Relaxed structures from a DFT study of the gas-phase protolysis WH2Cp2 + N2H4 → WH(NH2NH)Cp2 + H2

They can include metastable forms and fragments. Learned potentials proposed many of the starting structures.

A free molecule (10 C, 14 H, 2 N and 1 W atoms, singlet), relaxed in ωB97X-D3(BJ):
27
pbc="F F F"
W 0.021 0.088 -0.01
C 0.69 -1.297 -1.714
H 0.035 -1.742 -2.459
C 1.177 -1.93 -0.538
H 0.839 -2.891 -0.154
C 2.071 -1.068 0.126
H 2.576 -1.275 1.067
C 2.196 0.137 -0.644
H 2.87 0.963 -0.429
C 1.362 -0.02 -1.796
H 1.301 0.668 -2.635
C -1.814 1.17 -0.894
H -2.488 0.749 -1.637
C -2.033 1.212 0.508
H -2.817 0.674 1.033
C -0.976 1.904 1.127
H -0.859 2.061 2.197
C -0.072 2.361 0.108
H 0.8 2.992 0.264
C -0.609 1.928 -1.143
H -0.219 2.182 -2.125
H 0.613 0.162 1.575
N -1.129 -1.375 0.841
H -1.633 -2.014 0.245
N -0.883 -2.039 2.074
H 0.118 -2.191 2.184
H -1.137 -1.409 2.83
